Relaxed structures from a DFT study of an adlayer of acac on Ni-terminated δ-Ni2Si(100) (axes b < a < c)

They can include metastable forms and reference structures, such as a clean host or a free molecule. Learned potentials proposed many of the starting structures, and made any amorphous part.

A slab (C5H7Ni48O2Si24), relaxed in rev-vdW-DF2 with the first 32 atoms held:
86
Lattice="10.2355 0 0 -0.551 10.2207 0 0 0 27.5" pbc="T T F"
Ni 0.311 1.679 6
Ni 7.85 4.234 6
Ni 5.154 6.789 6
Ni 2.457 9.344 6
Ni 4.737 0.949 6.646
Ni 2.041 3.504 6.646
Ni 9.58 6.059 6.646
Ni 6.883 8.614 6.646
Si 9.008 0.055 6.872
Si 6.311 2.61 6.872
Si 3.615 5.165 6.872
Si 0.918 7.72 6.872
Si 2.542 1.332 7.232
Si -0.155 3.887 7.232
Si 7.384 6.443 7.232
Si 4.687 8.998 7.232
Ni 8.507 2.226 7.459
Ni 5.81 4.782 7.459
Ni 3.114 7.337 7.459
Ni 0.417 9.892 7.459
Ni 6.777 0.401 8.104
Ni 4.081 2.956 8.104
Ni 1.384 5.511 8.104
Ni 8.923 8.067 8.104
Ni 0.762 2.154 8.508
Ni 8.3 4.709 8.508
Ni 5.604 7.264 8.508
Ni 2.907 9.819 8.508
Ni 9.268 0.329 9.154
Ni 6.571 2.884 9.154
Ni 3.874 5.439 9.154
Ni 1.178 7.994 9.154
Si 4.99 1.229 9.341
Si 2.3 3.774 9.343
Si 7.142 8.875 9.273
Si 9.834 6.33 9.368
Si 8.723 2.477 9.785
Si 6.036 5.016 9.777
Si 3.355 7.568 9.789
Si 0.648 10.133 9.773
Ni 2.768 1.573 9.93
Ni 0.08 4.14 9.924
Ni 7.616 6.689 9.934
Ni 4.93 9.251 9.882
Ni 4.474 3.375 10.52
Ni 1.794 5.958 10.533
Ni 7.167 0.845 10.582
Ni 9.364 8.492 10.585
Ni 0.354 1.743 11.032
Ni 2.52 9.375 11.026
Ni 7.902 4.314 11.055
Ni 5.241 6.836 11.07
Ni 6.921 8.599 11.494
Ni 4.73 0.906 11.576
Ni 2.031 3.496 11.578
Ni 9.482 6.08 11.625
Si 8.999 0.04 12.015
Ni 5.774 4.699 12.143
Ni 8.486 2.234 12.201
Si -0.166 3.904 12.241
Ni 3.116 7.299 12.218
Si 0.897 7.655 12.165
Si 4.704 8.959 12.182
Ni 0.451 9.901 12.191
Si 2.554 1.338 12.264
Si 6.247 2.49 12.294
Si 3.557 5.089 12.304
Si 7.262 6.48 12.398
Ni 4.063 2.913 12.9
Ni 1.352 5.494 12.881
Ni 6.78 0.304 12.967
Ni 9.039 8.122 13.008
O 7.045 6.707 14.113
C 8.28 7.082 14.628
H 8.971 5.038 14.692
O 6.596 9.689 14.684
C 8.607 8.418 15.001
C 7.816 9.627 15.025
H 8.569 1.541 15.157
C 9.009 5.949 15.301
H 10.118 0.655 15.372
H -0.179 6.202 15.515
H 9.56 8.504 15.533
C 9.039 0.641 15.577
H 8.495 5.738 16.257
H 8.893 0.655 16.671

A slab (C5H7Ni48O2Si24), relaxed in rev-vdW-DF2 with the first 32 atoms held:
86
Lattice="10.2355 0 0 -0.551 10.2207 0 0 0 27.5" pbc="T T F"
Ni 0.311 1.679 6
Ni 7.85 4.234 6
Ni 5.154 6.789 6
Ni 2.457 9.344 6
Ni 4.737 0.949 6.646
Ni 2.041 3.504 6.646
Ni 9.58 6.059 6.646
Ni 6.883 8.614 6.646
Si 9.008 0.055 6.872
Si 6.311 2.61 6.872
Si 3.615 5.165 6.872
Si 0.918 7.72 6.872
Si 2.542 1.332 7.232
Si -0.155 3.887 7.232
Si 7.384 6.443 7.232
Si 4.687 8.998 7.232
Ni 8.507 2.226 7.459
Ni 5.81 4.782 7.459
Ni 3.114 7.337 7.459
Ni 0.417 9.892 7.459
Ni 6.777 0.401 8.104
Ni 4.081 2.956 8.104
Ni 1.384 5.511 8.104
Ni 8.923 8.067 8.104
Ni 0.762 2.154 8.508
Ni 8.3 4.709 8.508
Ni 5.604 7.264 8.508
Ni 2.907 9.819 8.508
Ni 9.268 0.329 9.154
Ni 6.571 2.884 9.154
Ni 3.874 5.439 9.154
Ni 1.178 7.994 9.154
Si 4.998 1.211 9.332
Si 2.287 3.776 9.324
Si 9.836 6.331 9.326
Si 7.143 8.885 9.354
Si 8.739 2.462 9.769
Si 6.046 5.015 9.776
Si 3.339 7.581 9.776
Si 0.637 10.141 9.799
Ni 2.776 1.581 9.911
Ni 0.074 4.142 9.943
Ni 7.625 6.69 9.924
Ni 4.914 9.236 9.931
Ni 7.168 0.809 10.507
Ni 9.347 8.514 10.538
Ni 4.494 3.364 10.572
Ni 1.788 5.971 10.57
Ni 7.937 4.29 11.045
Ni 5.216 6.843 11.026
Ni 2.496 9.395 11.039
Ni 0.358 1.752 11.077
Ni 1.969 3.499 11.549
Ni 4.709 0.944 11.574
Ni 9.629 6.057 11.569
Ni 6.874 8.588 11.588
Si 3.607 5.125 11.954
Ni 8.437 2.145 12.117
Si 2.552 1.346 12.233
Si 6.235 2.542 12.224
Ni 5.833 4.774 12.177
Ni 3.128 7.333 12.204
Ni 0.403 9.887 12.229
Si 7.432 6.426 12.254
Si 0.886 7.68 12.284
Si 4.681 9.003 12.268
Si 8.4 10.186 12.3
Si 9.914 3.896 12.378
Ni 6.742 0.371 12.888
Ni 8.918 8.033 12.908
Ni 4.077 2.983 12.995
Ni 1.454 5.48 12.953
O 9.692 4.035 14.103
H 1.729 3.204 14.193
C 1.74 4.225 14.593
C 0.462 4.83 14.643
O 4.012 3.81 14.774
C 3.034 4.525 15.153
H 9.331 6.39 15.155
C -0.036 5.877 15.591
H 3.13 6.595 15.661
H 0.732 6.619 15.837
C 3.298 5.617 16.145
H 9.868 5.384 16.524
H 4.34 5.565 16.477
H 2.62 5.551 17.008

A slab (C5H7Ni48O2Si24), relaxed in rev-vdW-DF2 with the first 32 atoms held:
86
Lattice="10.2355 0 0 -0.551 10.2207 0 0 0 27.5" pbc="T T F"
Ni 0.311 1.679 6
Ni 7.85 4.234 6
Ni 5.154 6.789 6
Ni 2.457 9.344 6
Ni 4.737 0.949 6.646
Ni 2.041 3.504 6.646
Ni 9.58 6.059 6.646
Ni 6.883 8.614 6.646
Si 9.008 0.055 6.872
Si 6.311 2.61 6.872
Si 3.615 5.165 6.872
Si 0.918 7.72 6.872
Si 2.542 1.332 7.232
Si -0.155 3.887 7.232
Si 7.384 6.443 7.232
Si 4.687 8.998 7.232
Ni 8.507 2.226 7.459
Ni 5.81 4.782 7.459
Ni 3.114 7.337 7.459
Ni 0.417 9.892 7.459
Ni 6.777 0.401 8.104
Ni 4.081 2.956 8.104
Ni 1.384 5.511 8.104
Ni 8.923 8.067 8.104
Ni 0.762 2.154 8.508
Ni 8.3 4.709 8.508
Ni 5.604 7.264 8.508
Ni 2.907 9.819 8.508
Ni 9.268 0.329 9.154
Ni 6.571 2.884 9.154
Ni 3.874 5.439 9.154
Ni 1.178 7.994 9.154
Si 5.006 1.211 9.345
Si 2.296 3.769 9.274
Si 9.828 6.341 9.314
Si 7.138 8.893 9.353
Si 3.361 7.596 9.71
Si 8.743 2.469 9.788
Si 6.039 5.023 9.782
Si 0.657 10.129 9.801
Ni 2.78 1.571 9.904
Ni 0.094 4.159 9.89
Ni 7.607 6.693 9.927
Ni 4.924 9.246 9.947
Ni 7.199 0.846 10.539
Ni 9.321 8.525 10.526
Ni 4.521 3.334 10.566
Ni 1.834 6.051 10.643
Ni 7.912 4.275 11.035
Ni 0.357 1.737 11.06
Ni 5.105 6.843 11.057
Ni 2.511 9.224 11.116
Ni 2.014 3.512 11.486
Ni 9.565 6.042 11.537
Ni 4.678 0.915 11.584
Ni 6.859 8.577 11.585
Si 3.587 5.124 11.928
Si 0.872 7.665 12.134
Si 2.521 1.329 12.216
Ni 8.47 2.194 12.227
Si -0.185 3.871 12.201
Ni 5.814 4.757 12.167
Ni 0.389 9.877 12.206
Si 6.223 2.52 12.262
Si 7.377 6.429 12.266
Si 4.665 8.962 12.273
Si 8.382 10.196 12.294
Ni 3.124 7.247 12.668
Ni 6.729 0.356 12.891
Ni 8.915 8.016 12.881
Ni 4.02 2.987 12.961
Ni 1.291 5.443 13.005
O 3.254 6.8 14.549
O 3.611 3.75 14.71
H 0.706 2.454 14.914
C 2.076 6.424 14.944
C 2.381 3.832 15.011
C 1.614 5.059 15.015
H 1.342 8.448 15.099
H 2.283 1.709 15.346
C 1.647 2.594 15.47
H 0.629 4.951 15.483
H 0.149 7.208 15.621
C 1.214 7.48 15.602
H 1.383 2.703 16.535
H 1.562 7.59 16.643

A slab (C5H7Ni48O2Si24), relaxed in rev-vdW-DF2 with the first 32 atoms held:
86
Lattice="10.2355 0 0 -0.551 10.2207 0 0 0 27.5" pbc="T T F"
Ni 0.311 1.679 6
Ni 7.85 4.234 6
Ni 5.154 6.789 6
Ni 2.457 9.344 6
Ni 4.737 0.949 6.646
Ni 2.041 3.504 6.646
Ni 9.58 6.059 6.646
Ni 6.883 8.614 6.646
Si 9.008 0.055 6.872
Si 6.311 2.61 6.872
Si 3.615 5.165 6.872
Si 0.918 7.72 6.872
Si 2.542 1.332 7.232
Si -0.155 3.887 7.232
Si 7.384 6.443 7.232
Si 4.687 8.998 7.232
Ni 8.507 2.226 7.459
Ni 5.81 4.782 7.459
Ni 3.114 7.337 7.459
Ni 0.417 9.892 7.459
Ni 6.777 0.401 8.104
Ni 4.081 2.956 8.104
Ni 1.384 5.511 8.104
Ni 8.923 8.067 8.104
Ni 0.762 2.154 8.508
Ni 8.3 4.709 8.508
Ni 5.604 7.264 8.508
Ni 2.907 9.819 8.508
Ni 9.268 0.329 9.154
Ni 6.571 2.884 9.154
Ni 3.874 5.439 9.154
Ni 1.178 7.994 9.154
Si 4.991 1.218 9.26
Si 2.293 3.785 9.342
Si 7.153 8.881 9.337
Si 9.842 6.334 9.356
Si 6.051 5.04 9.729
Si 8.73 2.465 9.786
Si 3.344 7.57 9.8
Si 0.648 10.136 9.791
Ni 2.786 1.599 9.903
Ni 0.07 4.131 9.938
Ni 7.623 6.691 9.925
Ni 4.926 9.236 9.879
Ni 1.788 5.956 10.535
Ni 9.34 8.505 10.535
Ni 7.211 0.787 10.579
Ni 4.524 3.503 10.631
Ni 0.356 1.723 11.038
Ni 7.803 4.284 11.058
Ni 5.195 6.725 11.078
Ni 2.482 9.378 11.069
Ni 4.713 0.918 11.454
Ni 2.041 3.465 11.575
Ni 9.551 6.018 11.586
Ni 6.829 8.595 11.571
Si 6.259 2.568 11.96
Si 2.529 1.3 12.224
Ni 8.488 2.205 12.193
Si 3.558 5.074 12.227
Si 7.363 6.437 12.236
Ni 3.083 7.292 12.222
Si 4.654 8.964 12.176
Ni 0.363 9.864 12.22
Si -0.163 3.861 12.272
Si 0.842 7.644 12.296
Si 8.348 10.197 12.296
Ni 5.801 4.778 12.615
Ni 1.359 5.458 12.894
Ni 8.875 8.03 12.89
Ni 6.668 0.411 12.975
Ni 4.094 2.836 12.973
O 6.221 4.666 14.557
O 5.845 0.55 14.738
H 8.001 2.504 14.841
C 4.889 2.721 14.885
C 6.135 3.48 14.994
C 4.86 1.297 15.063
H 2.827 9.963 15.081
H 4.016 3.293 15.24
C 7.358 2.917 15.647
C 3.671 0.615 15.684
H 2.814 1.29 15.803
H 7.917 3.739 16.115
H 7.15 2.105 16.352
H 3.971 0.237 16.675

A slab (C10H14Ni48O4Si24), relaxed in rev-vdW-DF2 with the first 32 atoms held:
100
Lattice="10.2355 0 0 -0.551 10.2207 0 0 0 27.5" pbc="T T F"
Ni 0.311 1.679 6
Ni 7.85 4.234 6
Ni 5.154 6.789 6
Ni 2.457 9.344 6
Ni 4.737 0.949 6.646
Ni 2.041 3.504 6.646
Ni 9.58 6.059 6.646
Ni 6.883 8.614 6.646
Si 9.008 0.055 6.872
Si 6.311 2.61 6.872
Si 3.615 5.165 6.872
Si 0.918 7.72 6.872
Si 2.542 1.332 7.232
Si -0.155 3.887 7.232
Si 7.384 6.443 7.232
Si 4.687 8.998 7.232
Ni 8.507 2.226 7.459
Ni 5.81 4.782 7.459
Ni 3.114 7.337 7.459
Ni 0.417 9.892 7.459
Ni 6.777 0.401 8.104
Ni 4.081 2.956 8.104
Ni 1.384 5.511 8.104
Ni 8.923 8.067 8.104
Ni 0.762 2.154 8.508
Ni 8.3 4.709 8.508
Ni 5.604 7.264 8.508
Ni 2.907 9.819 8.508
Ni 9.268 0.329 9.154
Ni 6.571 2.884 9.154
Ni 3.874 5.439 9.154
Ni 1.178 7.994 9.154
Si 2.298 3.76 9.262
Si 7.14 8.87 9.262
Si 4.982 1.225 9.376
Si 9.824 6.335 9.376
Si 8.737 2.469 9.781
Si 6.046 5.022 9.757
Si 3.344 7.579 9.781
Si 0.652 10.133 9.757
Ni 2.764 1.576 9.946
Ni 0.09 4.145 9.883
Ni 7.607 6.687 9.946
Ni 4.932 9.255 9.883
Ni 7.152 0.856 10.579
Ni 4.503 3.359 10.564
Ni 1.759 5.966 10.58
Ni 9.346 8.469 10.564
Ni 7.944 4.301 11.018
Ni 2.55 9.411 11.018
Ni 0.396 1.755 11.064
Ni 5.239 6.865 11.065
Ni 2.083 3.523 11.484
Ni 6.925 8.632 11.484
Ni 4.641 0.955 11.644
Ni 9.485 6.066 11.645
Si 9.025 0.051 12.002
Si 3.633 5.161 12.001
Ni 5.861 4.744 12.104
Ni 0.467 9.854 12.104
Ni 8.507 2.239 12.204
Si 6.276 2.501 12.207
Si -0.128 3.894 12.181
Ni 3.115 7.349 12.204
Si 0.884 7.612 12.208
Si 4.714 9.003 12.18
Si 2.42 1.441 12.43
Si 7.264 6.55 12.43
Ni 6.809 0.335 12.947
Ni 1.416 5.446 12.948
Ni 4.181 3.022 12.997
Ni 9.024 8.135 12.996
O 2.149 1.642 14.146
O 6.998 6.752 14.146
C 3.398 2.009 14.642
C 8.245 7.125 14.642
O 1.748 4.648 14.706
H 8.943 5.083 14.701
O 6.58 9.754 14.706
H 3.536 10.184 14.695
C 3.749 3.346 14.989
C 2.98 4.569 15.011
C 8.59 8.465 14.986
C 7.813 9.684 15.009
H 10.124 0.739 15.223
H 8.55 1.599 15.174
H 4.749 5.833 15.228
H 3.182 6.704 15.168
C 4.118 0.872 15.312
C 8.97 5.992 15.316
C 9.068 0.696 15.526
H 5.165 1.108 15.537
H 4.713 3.426 15.503
C 3.691 5.798 15.526
H -0.22 6.233 15.542
H 9.553 8.551 15.5
H 3.59 0.653 16.259
H 8.441 5.774 16.262
H 9.029 0.679 16.63
H 3.647 5.787 16.63

A slab (C10H14Ni48O4Si24), relaxed in rev-vdW-DF2 with the first 32 atoms held:
100
Lattice="10.2355 0 0 -0.551 10.2207 0 0 0 27.5" pbc="T T F"
Ni 0.311 1.679 6
Ni 7.85 4.234 6
Ni 5.154 6.789 6
Ni 2.457 9.344 6
Ni 4.737 0.949 6.646
Ni 2.041 3.504 6.646
Ni 9.58 6.059 6.646
Ni 6.883 8.614 6.646
Si 9.008 0.055 6.872
Si 6.311 2.61 6.872
Si 3.615 5.165 6.872
Si 0.918 7.72 6.872
Si 2.542 1.332 7.232
Si -0.155 3.887 7.232
Si 7.384 6.443 7.232
Si 4.687 8.998 7.232
Ni 8.507 2.226 7.459
Ni 5.81 4.782 7.459
Ni 3.114 7.337 7.459
Ni 0.417 9.892 7.459
Ni 6.777 0.401 8.104
Ni 4.081 2.956 8.104
Ni 1.384 5.511 8.104
Ni 8.923 8.067 8.104
Ni 0.762 2.154 8.508
Ni 8.3 4.709 8.508
Ni 5.604 7.264 8.508
Ni 2.907 9.819 8.508
Ni 9.268 0.329 9.154
Ni 6.571 2.884 9.154
Ni 3.874 5.439 9.154
Ni 1.178 7.994 9.154
Si 2.281 3.775 9.318
Si 9.84 6.324 9.331
Si 7.128 8.884 9.273
Si 4.994 1.203 9.357
Si 8.742 2.474 9.75
Si 6.042 5.028 9.775
Si 3.336 7.584 9.761
Si 0.651 10.132 9.79
Ni 2.781 1.583 9.906
Ni 7.63 6.7 9.884
Ni 4.915 9.232 9.94
Ni 0.069 4.136 9.953
Ni 7.156 0.825 10.547
Ni 1.766 5.948 10.55
Ni 4.498 3.35 10.567
Ni 9.36 8.485 10.579
Ni 7.935 4.33 11.029
Ni 2.53 9.423 11.039
Ni 0.383 1.752 11.062
Ni 5.223 6.885 11.056
Ni 1.98 3.51 11.546
Ni 6.882 8.648 11.495
Ni 4.76 0.866 11.627
Ni 9.611 6.076 11.587
Si 3.609 5.146 11.934
Si 9.007 0.036 12.005
Ni 8.471 2.221 12.081
Si 6.243 2.58 12.121
Ni 3.075 7.342 12.119
Si 2.592 1.36 12.217
Ni 5.83 4.797 12.176
Si 7.407 6.469 12.192
Ni 0.446 9.898 12.219
Si 0.841 7.68 12.317
Si 9.936 3.934 12.409
Si 4.772 8.887 12.425
Ni 6.821 0.515 12.989
Ni 4.099 3.01 12.963
Ni 1.458 5.492 12.951
Ni 8.857 8.098 12.965
O 9.735 4.024 14.144
O 4.995 8.649 14.142
H 1.778 3.22 14.19
C 1.791 4.239 14.592
C 5.291 9.921 14.63
H 3.758 0.258 14.7
C 0.509 4.838 14.662
O 8.031 8.438 14.707
O 4.059 3.799 14.762
C 7.155 0.131 14.984
C 7.872 9.663 15.008
H -0.256 10.079 15.047
C 3.093 4.54 15.134
H 9.358 6.367 15.243
C 4.667 0.351 15.309
H 9.508 1.31 15.329
C 9.608 0.231 15.517
H 7.173 1.103 15.488
H 4.846 1.411 15.53
H 3.385 6.616 15.516
C 0.024 5.875 15.627
H 0.784 6.64 15.827
C 3.395 5.663 16.077
H 3.942 10.033 16.26
H 4.401 5.528 16.491
H 9.688 0.071 16.606
H -0.236 5.378 16.581
H 2.653 5.735 16.884

A slab (C10H14Ni48O4Si24), relaxed in rev-vdW-DF2 with the first 32 atoms held:
100
Lattice="10.2355 0 0 -0.551 10.2207 0 0 0 27.5" pbc="T T F"
Ni 0.311 1.679 6
Ni 7.85 4.234 6
Ni 5.154 6.789 6
Ni 2.457 9.344 6
Ni 4.737 0.949 6.646
Ni 2.041 3.504 6.646
Ni 9.58 6.059 6.646
Ni 6.883 8.614 6.646
Si 9.008 0.055 6.872
Si 6.311 2.61 6.872
Si 3.615 5.165 6.872
Si 0.918 7.72 6.872
Si 2.542 1.332 7.232
Si -0.155 3.887 7.232
Si 7.384 6.443 7.232
Si 4.687 8.998 7.232
Ni 8.507 2.226 7.459
Ni 5.81 4.782 7.459
Ni 3.114 7.337 7.459
Ni 0.417 9.892 7.459
Ni 6.777 0.401 8.104
Ni 4.081 2.956 8.104
Ni 1.384 5.511 8.104
Ni 8.923 8.067 8.104
Ni 0.762 2.154 8.508
Ni 8.3 4.709 8.508
Ni 5.604 7.264 8.508
Ni 2.907 9.819 8.508
Ni 9.268 0.329 9.154
Ni 6.571 2.884 9.154
Ni 3.874 5.439 9.154
Ni 1.178 7.994 9.154
Si 4.992 1.214 9.277
Si 2.297 3.776 9.319
Si 9.835 6.325 9.277
Si 7.14 8.886 9.319
Si 8.757 2.498 9.711
Si 3.364 7.608 9.711
Si 6.037 5.038 9.788
Si 0.644 10.149 9.788
Ni 2.772 1.575 9.902
Ni 0.106 4.152 9.911
Ni 7.614 6.685 9.902
Ni 4.948 9.262 9.91
Ni 7.295 0.878 10.637
Ni 4.457 3.397 10.55
Ni 1.902 5.988 10.637
Ni 9.299 8.507 10.55
Ni 0.205 1.747 11.104
Ni 7.924 4.21 11.072
Ni 5.048 6.857 11.103
Ni 2.531 9.32 11.071
Ni 4.74 0.921 11.491
Ni 9.582 6.032 11.491
Ni 2.027 3.458 11.556
Ni 6.87 8.569 11.556
Si 6.282 2.579 11.923
Si 0.888 7.689 11.923
Si 3.557 5.103 12.134
Si 8.399 10.214 12.134
Si 2.554 1.321 12.219
Si -0.171 3.863 12.223
Ni 5.805 4.787 12.161
Si 7.397 6.431 12.219
Si 4.671 8.974 12.223
Ni 0.412 9.897 12.161
Ni 8.439 2.236 12.647
Ni 3.046 7.346 12.646
Ni 4.12 2.922 12.941
Ni 8.962 8.033 12.941
Ni 6.723 0.327 12.994
Ni 1.329 5.438 12.994
O 7.963 2.389 14.537
O 2.57 7.501 14.537
O 4.888 2.561 14.709
O 9.731 7.672 14.708
C 7.658 1.187 14.931
C 2.266 6.299 14.931
C 6.321 0.645 15.002
C 5.05 1.335 15.007
C 0.929 5.757 15.002
C -0.342 6.446 15.007
H 9.723 0.572 15.092
H 8.684 4.628 15.077
H 4.331 5.685 15.092
H 3.29 9.737 15.077
H 2.93 1.056 15.251
H 7.773 6.168 15.251
C 3.866 0.536 15.492
H 0.881 4.766 15.467
C 8.709 5.647 15.492
H 5.722 9.875 15.466
C 8.762 0.394 15.595
H 3.175 4.427 15.623
C 3.37 5.506 15.595
H 8.015 9.535 15.622
H 3.94 0.436 16.589
H 8.85 0.76 16.633
H 8.783 5.548 16.589
H 3.459 5.874 16.633

A slab (C10H14Ni48O4Si24), relaxed in rev-vdW-DF2 with the first 32 atoms held:
100
Lattice="10.2355 0 0 -0.551 10.2207 0 0 0 27.5" pbc="T T F"
Ni 0.311 1.679 6
Ni 7.85 4.234 6
Ni 5.154 6.789 6
Ni 2.457 9.344 6
Ni 4.737 0.949 6.646
Ni 2.041 3.504 6.646
Ni 9.58 6.059 6.646
Ni 6.883 8.614 6.646
Si 9.008 0.055 6.872
Si 6.311 2.61 6.872
Si 3.615 5.165 6.872
Si 0.918 7.72 6.872
Si 2.542 1.332 7.232
Si -0.155 3.887 7.232
Si 7.384 6.443 7.232
Si 4.687 8.998 7.232
Ni 8.507 2.226 7.459
Ni 5.81 4.782 7.459
Ni 3.114 7.337 7.459
Ni 0.417 9.892 7.459
Ni 6.777 0.401 8.104
Ni 4.081 2.956 8.104
Ni 1.384 5.511 8.104
Ni 8.923 8.067 8.104
Ni 0.762 2.154 8.508
Ni 8.3 4.709 8.508
Ni 5.604 7.264 8.508
Ni 2.907 9.819 8.508
Ni 9.268 0.329 9.154
Ni 6.571 2.884 9.154
Ni 3.874 5.439 9.154
Ni 1.178 7.994 9.154
Si 4.993 1.209 9.319
Si 2.285 3.773 9.329
Si 9.835 6.319 9.319
Si 7.127 8.883 9.329
Si 8.738 2.474 9.754
Si 6.044 5.026 9.781
Si 3.344 7.584 9.753
Si 0.65 10.137 9.781
Ni 2.783 1.583 9.911
Ni 7.625 6.694 9.911
Ni 0.066 4.135 9.952
Ni 4.909 9.245 9.952
Ni 7.16 0.824 10.535
Ni 1.766 5.934 10.535
Ni 4.509 3.368 10.567
Ni 9.351 8.479 10.567
Ni 7.939 4.313 11.043
Ni 2.546 9.423 11.043
Ni 0.381 1.761 11.051
Ni 5.223 6.872 11.051
Ni 4.779 0.971 11.579
Ni 1.973 3.499 11.555
Ni 9.621 6.081 11.579
Ni 6.816 8.61 11.555
Si 9.007 0.005 11.936
Si 3.614 5.115 11.936
Ni 8.479 2.186 12.097
Ni 3.085 7.296 12.097
Si 2.615 1.362 12.236
Si 6.274 2.581 12.227
Ni 5.848 4.807 12.189
Si 7.457 6.472 12.236
Si 0.881 7.692 12.226
Ni 0.455 9.918 12.189
Si 9.92 3.931 12.411
Si 4.527 9.041 12.41
Ni 6.84 0.382 12.941
Ni 1.447 5.493 12.94
Ni 4.106 3.019 12.988
Ni 8.949 8.13 12.988
O 9.719 4.027 14.145
O 4.326 9.135 14.144
H 1.772 3.238 14.213
H 6.614 8.346 14.209
C 1.774 4.266 14.595
C 0.488 4.858 14.648
C 6.616 9.373 14.594
C 5.331 9.966 14.647
O 4.051 3.872 14.766
O 8.893 8.98 14.767
C 3.071 4.601 15.123
C 7.912 9.708 15.124
H 4.474 1.256 15.197
H 9.313 6.366 15.199
H 8.657 1.583 15.488
H 3.266 6.698 15.481
C 5.385 0.792 15.596
C -0.008 5.907 15.594
H 6.126 1.58 15.777
H 0.731 6.698 15.769
C 8.738 0.634 16.049
C 3.348 5.75 16.045
H 9.761 0.55 16.435
H 4.372 5.667 16.427
H 5.135 0.31 16.559
H -0.252 5.428 16.561
H 8.019 0.671 16.879
H 2.632 5.79 16.877

A slab (C15H21Ni48O6Si24), relaxed in rev-vdW-DF2 with the first 32 atoms held:
114
Lattice="10.2355 0 0 -0.551 10.2207 0 0 0 27.5" pbc="T T F"
Ni 0.311 1.679 6
Ni 7.85 4.234 6
Ni 5.154 6.789 6
Ni 2.457 9.344 6
Ni 4.737 0.949 6.646
Ni 2.041 3.504 6.646
Ni 9.58 6.059 6.646
Ni 6.883 8.614 6.646
Si 9.008 0.055 6.872
Si 6.311 2.61 6.872
Si 3.615 5.165 6.872
Si 0.918 7.72 6.872
Si 2.542 1.332 7.232
Si -0.155 3.887 7.232
Si 7.384 6.443 7.232
Si 4.687 8.998 7.232
Ni 8.507 2.226 7.459
Ni 5.81 4.782 7.459
Ni 3.114 7.337 7.459
Ni 0.417 9.892 7.459
Ni 6.777 0.401 8.104
Ni 4.081 2.956 8.104
Ni 1.384 5.511 8.104
Ni 8.923 8.067 8.104
Ni 0.762 2.154 8.508
Ni 8.3 4.709 8.508
Ni 5.604 7.264 8.508
Ni 2.907 9.819 8.508
Ni 9.268 0.329 9.154
Ni 6.571 2.884 9.154
Ni 3.874 5.439 9.154
Ni 1.178 7.994 9.154
Si 4.995 1.212 9.341
Si 2.302 3.767 9.327
Si 9.826 6.329 9.255
Si 7.132 8.884 9.369
Si 8.737 2.463 9.784
Si 6.037 5.031 9.769
Si 3.346 7.58 9.776
Si 0.65 10.134 9.775
Ni 2.783 1.581 9.915
Ni 0.082 4.135 9.875
Ni 7.621 6.694 9.914
Ni 4.919 9.244 9.94
Ni 7.187 0.807 10.583
Ni 4.484 3.37 10.576
Ni 1.802 5.912 10.55
Ni 9.31 8.547 10.562
Ni 0.407 1.734 11.01
Ni 5.207 6.873 11.047
Ni 2.522 9.435 11.026
Ni 7.893 4.294 11.069
Ni 9.563 6.049 11.462
Ni 4.726 0.923 11.598
Ni 2.025 3.475 11.579
Ni 6.847 8.556 11.643
Si 0.883 7.694 11.966
Si 6.292 2.58 12.116
Ni 8.541 2.202 12.175
Si -0.149 3.886 12.18
Ni 5.77 4.786 12.156
Si 3.53 5.109 12.166
Ni 3.089 7.322 12.155
Ni 0.377 9.877 12.219
Si 8.382 10.181 12.193
Si 2.592 1.363 12.311
Si 7.375 6.395 12.299
Si 4.705 9.05 12.375
Ni 1.325 5.544 12.919
Ni 8.988 8.003 12.913
Ni 6.795 0.451 12.968
Ni 4.101 2.968 12.966
O 1.87 0.791 13.889
O 4.044 8.61 14.008
O 8.032 6.498 14.11
H 6.121 4.668 14.406
O 0.701 5.988 14.701
H 1.004 8.508 14.821
O 6.807 0.437 14.871
O 4.123 2.797 14.862
H 3.812 6.096 14.911
C 7.975 5.532 15.02
C 2.231 0.303 15.069
C 4.489 8.109 15.15
H 1.137 3.14 15.242
C 6.602 5.061 15.333
C 0.205 5.055 15.411
H -0.219 9.623 15.419
C 0.85 9.36 15.505
C 3.7 6.931 15.626
H 2.626 7.168 15.624
C 9.049 4.927 15.658
H 5.987 5.907 15.662
C 4.018 1.983 15.822
C 6.301 9.8 15.796
C 3.208 0.811 15.901
C 5.532 8.603 15.91
C 1.119 3.985 15.954
H 2.146 4.364 16.034
H 6.595 4.268 16.087
H 8.768 4.139 16.359
H 1.075 9.05 16.533
H 4.004 6.602 16.629
H 8.33 0.818 16.748
H 3.31 0.263 16.838
H 5.895 2.236 16.811
H 5.726 8.039 16.825
H 0.771 3.598 16.924
C 7.249 10.098 16.941
H 7.983 9.281 17.038
C 4.826 2.332 17.055
H 4.642 3.382 17.328
H 4.596 1.687 17.912
H 6.711 10.165 17.9
